Relaxed structures: Fm-3m Pd(111) on Pnma TiSi(110)

11 cells of Pd(111) on 2 of TiSi(110), with [2-31] along [1-10]; the film is strained by +4.1% and −1.4% in the plane and −1.0% along its normal. The learned potential PET-MAD placed the film on the substrate, for up to three pairs of terminations. DFT then relaxed up to 6 Å on each side of the interface, with the rest of the substrate held and the rest of the film rigid, and the same atoms of each slab alone.

The interface (Pd66Si32Ti32), relaxed in r2SCAN+rVV10:
130
Lattice="0 7.4433 0 -9.9762 0 0 0 0 38.4" pbc="T T F"
Si -8.141 0.611 6.814
Si -3.153 0.611 6.814
Ti -5.627 0.014 7.431
Ti -0.639 0.014 7.431
Ti -9.374 2.746 7.932
Ti -4.386 2.746 7.932
Si -6.843 2.145 8.015
Si -1.855 2.145 8.015
Si -9.343 5.261 8.285
Si -4.355 5.261 8.285
Ti -6.884 4.509 8.943
Ti -1.896 4.509 8.943
Ti -8.123 7.362 9.342
Ti -3.135 7.362 9.342
Si -5.708 6.593 9.762
Si -0.72 6.593 9.762
Si -8.161 2.371 10.066
Si -3.172 2.371 10.066
Ti -5.616 1.622 10.44
Ti -0.628 1.622 10.44
Ti -9.331 4.509 10.881
Ti -4.343 4.509 10.881
Si -6.744 3.751 11.348
Si -1.756 3.751 11.348
Si -9.251 6.955 11.614
Si -4.263 6.955 11.614
Ti -6.847 6.202 12.034
Ti -1.859 6.202 12.034
Ti -8.121 1.627 12.486
Ti -3.133 1.627 12.486
Si -5.71 0.879 12.903
Si -0.722 0.879 12.903
Si -8.204 4.101 13.182
Si -3.216 4.101 13.182
Ti -5.627 3.353 13.6
Ti -0.639 3.353 13.6
Ti -9.339 6.236 14.056
Ti -4.352 6.231 14.054
Si -6.755 5.479 14.48
Si -1.784 5.49 14.454
Si -9.24 1.253 14.772
Si -4.247 1.254 14.769
Ti -6.819 0.509 15.224
Ti -1.826 0.499 15.272
Ti -8.105 3.394 15.667
Ti -3.133 3.395 15.689
Si -0.692 2.639 16.042
Si -5.658 2.636 16.07
Si -8.169 5.913 16.305
Si -3.175 5.892 16.297
Ti -0.615 5.118 16.643
Ti -5.603 5.107 16.734
Ti -9.348 0.534 17.248
Ti -4.313 0.479 17.212
Si -6.774 7.214 17.797
Si -9.376 3 18.005
Si -1.789 7.165 17.991
Ti -6.972 2.271 18.199
Ti -1.892 2.318 18.233
Si -4.364 2.797 18.159
Ti -3.243 5.017 18.586
Ti -8.191 5.181 18.66
Si -0.748 4.892 19.064
Si -5.795 4.428 19.156
Pd -5.156 6.759 19.619
Pd -7.882 0.278 19.882
Pd -0.607 0.898 19.998
Pd -3.459 1.437 20.169
Pd -8.757 2.987 20.317
Pd -6.012 2.246 20.477
Pd -2.369 6.365 20.483
Pd -1.625 3.453 20.606
Pd -4.203 4.256 20.825
Pd -9.622 5.79 20.817
Pd -7.056 5.089 20.941
Pd -6.35 0.406 22.448
Pd -9.074 1.141 22.441
Pd -3.675 7.263 22.648
Pd -1.815 1.802 22.664
Pd -4.488 2.45 22.8
Pd -7.226 3.128 22.782
Pd -9.916 3.852 22.78
Pd -2.644 4.584 22.902
Pd -0.969 6.673 22.889
Pd -5.405 5.262 22.973
Pd -8.21 6.004 23.043
Pd -7.495 1.543 24.901
Pd -0.229 2.249 24.929
Pd -2.113 0.292 25.012
Pd -4.804 0.895 24.952
Pd -2.937 2.937 25.011
Pd -5.662 3.588 25.031
Pd -8.359 4.259 25.035
Pd -1.073 4.975 25.04
Pd -3.819 5.675 25.055
Pd -6.577 6.366 25.066
Pd -9.363 7.09 25.064
Pd -7.715 0.002 27.218
Pd -0.46 0.679 27.218
Pd -3.181 1.356 27.218
Pd -5.901 2.032 27.218
Pd -8.622 2.709 27.218
Pd -1.367 3.386 27.218
Pd -4.088 4.062 27.218
Pd -6.808 4.739 27.218
Pd -9.529 5.416 27.218
Pd -2.274 6.092 27.218
Pd -4.995 6.769 27.218
Pd -6.136 0.433 29.407
Pd -8.857 1.11 29.407
Pd -1.601 1.786 29.407
Pd -4.322 2.463 29.407
Pd -7.043 3.14 29.407
Pd -9.764 3.816 29.407
Pd -2.508 4.493 29.407
Pd -5.229 5.17 29.407
Pd -7.95 5.846 29.407
Pd -0.694 6.523 29.407
Pd -3.415 7.199 29.407
Pd -1.83 0.184 31.63
Pd -4.551 0.861 31.63
Pd -7.271 1.537 31.63
Pd -0.016 2.214 31.63
Pd -2.737 2.891 31.63
Pd -5.458 3.567 31.63
Pd -8.178 4.244 31.63
Pd -0.923 4.921 31.63
Pd -3.644 5.597 31.63
Pd -6.364 6.274 31.63
Pd -9.085 6.951 31.63

The strained slab of Fm-3m Pd(111) alone (Pd66), relaxed in r2SCAN+rVV10:
66
Lattice="0 7.4433 0 -9.9762 0 0 0 0 25.6" pbc="T T F"
Pd -7.94 0.037 7.288
Pd -0.685 0.715 7.289
Pd -3.407 1.392 7.289
Pd -6.127 2.068 7.29
Pd -8.846 2.745 7.288
Pd -1.591 3.42 7.289
Pd -4.314 4.099 7.288
Pd -7.032 4.773 7.285
Pd -9.753 5.452 7.287
Pd -2.498 6.128 7.289
Pd -5.221 6.804 7.29
Pd -6.357 0.467 9.513
Pd -9.078 1.143 9.512
Pd -1.823 1.819 9.513
Pd -4.544 2.496 9.512
Pd -7.266 3.174 9.511
Pd -0.01 3.85 9.51
Pd -2.73 4.526 9.511
Pd -5.45 5.204 9.511
Pd -8.169 5.88 9.511
Pd -0.914 6.554 9.512
Pd -3.635 7.233 9.512
Pd -2.055 0.222 11.707
Pd -4.777 0.898 11.707
Pd -7.499 1.576 11.706
Pd -0.244 2.253 11.706
Pd -2.966 2.929 11.706
Pd -5.686 3.606 11.705
Pd -8.407 4.282 11.705
Pd -1.151 4.959 11.706
Pd -3.871 5.636 11.706
Pd -6.591 6.312 11.706
Pd -9.311 6.988 11.706
Pd -0.481 0.656 13.904
Pd -3.202 1.333 13.904
Pd -5.923 2.01 13.904
Pd -8.643 2.687 13.904
Pd -1.388 3.363 13.904
Pd -4.109 4.04 13.904
Pd -6.83 4.716 13.904
Pd -9.55 5.393 13.904
Pd -2.295 6.07 13.904
Pd -5.016 6.746 13.904
Pd -7.737 7.423 13.904
Pd -6.157 0.41 16.093
Pd -8.878 1.087 16.093
Pd -1.623 1.764 16.093
Pd -4.343 2.44 16.093
Pd -7.064 3.117 16.093
Pd -9.785 3.794 16.093
Pd -2.529 4.47 16.093
Pd -5.25 5.147 16.093
Pd -7.971 5.824 16.093
Pd -0.716 6.5 16.093
Pd -3.436 7.177 16.093
Pd -1.851 0.162 18.315
Pd -4.572 0.838 18.315
Pd -7.293 1.515 18.315
Pd -0.037 2.192 18.315
Pd -2.758 2.868 18.315
Pd -5.479 3.545 18.315
Pd -8.2 4.221 18.315
Pd -0.944 4.898 18.315
Pd -3.665 5.575 18.315
Pd -6.386 6.252 18.315
Pd -9.107 6.928 18.315

The interface (Pd66Si32Ti32), relaxed in r2SCAN+rVV10:
130
Lattice="0 7.4433 0 -9.9762 0 0 0 0 38.4" pbc="T T F"
Ti -8.03 5.649 7.018
Ti -3.042 5.649 7.018
Si -5.536 4.837 7.089
Si -0.548 4.837 7.089
Si -8.194 0.673 7.314
Si -3.206 0.673 7.314
Ti -5.611 7.326 7.968
Ti -0.623 7.326 7.968
Ti -9.339 2.788 8.395
Ti -4.351 2.788 8.395
Si -6.794 2.088 8.565
Si -1.806 2.088 8.565
Si -9.294 5.229 9.078
Si -4.306 5.229 9.078
Ti -6.86 4.489 9.451
Ti -1.872 4.489 9.451
Ti -8.126 7.371 9.896
Ti -3.138 7.371 9.896
Si -5.734 6.614 10.359
Si -0.746 6.614 10.359
Si -8.173 2.362 10.593
Si -3.185 2.362 10.593
Ti -5.622 1.622 10.997
Ti -0.634 1.622 10.997
Ti -9.341 4.475 11.504
Ti -4.353 4.475 11.504
Si -6.762 3.738 11.9
Si -1.774 3.738 11.9
Si -9.254 6.939 12.17
Si -4.266 6.939 12.17
Ti -6.843 6.191 12.588
Ti -1.855 6.191 12.588
Ti -8.121 1.627 13.058
Ti -3.133 1.627 13.058
Si -5.71 0.867 13.495
Si -0.714 0.873 13.491
Si -8.199 4.093 13.748
Si -3.199 4.113 13.739
Ti -5.618 3.357 14.137
Ti -0.626 3.353 14.149
Ti -9.361 6.209 14.646
Ti -4.363 6.208 14.676
Si -6.822 5.495 15.045
Si -1.797 5.474 15.105
Si -4.242 1.214 15.329
Si -9.232 1.198 15.354
Ti -1.842 0.49 15.842
Ti -6.838 0.484 15.874
Ti -3.078 3.349 16.125
Ti -8.082 3.345 16.185
Si -5.604 2.679 16.549
Si -0.623 2.67 16.57
Si -8.253 5.757 17.012
Si -3.271 5.758 17.04
Ti -5.713 5.101 17.241
Ti -0.712 5.069 17.463
Ti -4.424 0.608 17.825
Ti -9.407 0.51 17.876
Si -4.143 3.481 18.424
Si -6.857 7.075 18.406
Si -1.97 7.193 18.353
Ti -6.725 2.268 18.625
Ti -1.892 2.286 18.596
Si -9.226 3.078 18.552
Pd -3.96 5.8 19.493
Pd -6.6 5.099 19.949
Pd -8.385 7.202 20.244
Pd -5.707 0.414 20.307
Pd -3.084 0.951 20.31
Pd -2.154 3.929 20.306
Pd -9.367 4.551 20.28
Pd -1.095 6.514 20.305
Pd -0.249 1.745 20.388
Pd -4.888 3.039 20.491
Pd -7.649 2.516 20.682
Pd -8.195 5.557 22.509
Pd -5.49 6.212 22.464
Pd -2.793 6.871 22.521
Pd -0.048 0.143 22.59
Pd -4.603 1.465 22.626
Pd -1.923 2.175 22.568
Pd -3.68 4.242 22.59
Pd -0.971 4.901 22.586
Pd -7.32 0.791 22.655
Pd -9.225 2.882 22.728
Pd -6.383 3.595 22.687
Pd -1.659 0.569 24.784
Pd -8.917 1.237 24.843
Pd -6.19 1.927 24.835
Pd -3.479 2.606 24.815
Pd -0.792 3.286 24.846
Pd -8.001 3.971 24.837
Pd -5.252 4.66 24.818
Pd -2.551 5.33 24.808
Pd -9.796 5.987 24.796
Pd -7.079 6.64 24.793
Pd -4.376 7.323 24.786
Pd -5.954 0.329 27.02
Pd -3.233 1.005 27.02
Pd -0.512 1.682 27.02
Pd -7.768 2.359 27.02
Pd -5.047 3.035 27.02
Pd -2.326 3.712 27.02
Pd -9.582 4.389 27.02
Pd -6.861 5.065 27.02
Pd -4.14 5.742 27.02
Pd -1.419 6.419 27.02
Pd -8.675 7.095 27.02
Pd -0.278 0.083 29.209
Pd -7.533 0.759 29.209
Pd -4.812 1.436 29.209
Pd -2.092 2.113 29.209
Pd -9.347 2.789 29.209
Pd -6.626 3.466 29.209
Pd -3.906 4.143 29.209
Pd -1.185 4.819 29.209
Pd -8.44 5.496 29.209
Pd -5.719 6.173 29.209
Pd -2.999 6.849 29.209
Pd -1.863 0.51 31.431
Pd -9.118 1.187 31.431
Pd -6.398 1.864 31.431
Pd -3.677 2.54 31.431
Pd -0.956 3.217 31.431
Pd -8.211 3.894 31.431
Pd -5.491 4.57 31.431
Pd -2.77 5.247 31.431
Pd -0.049 5.924 31.431
Pd -7.305 6.6 31.431
Pd -4.584 7.277 31.431
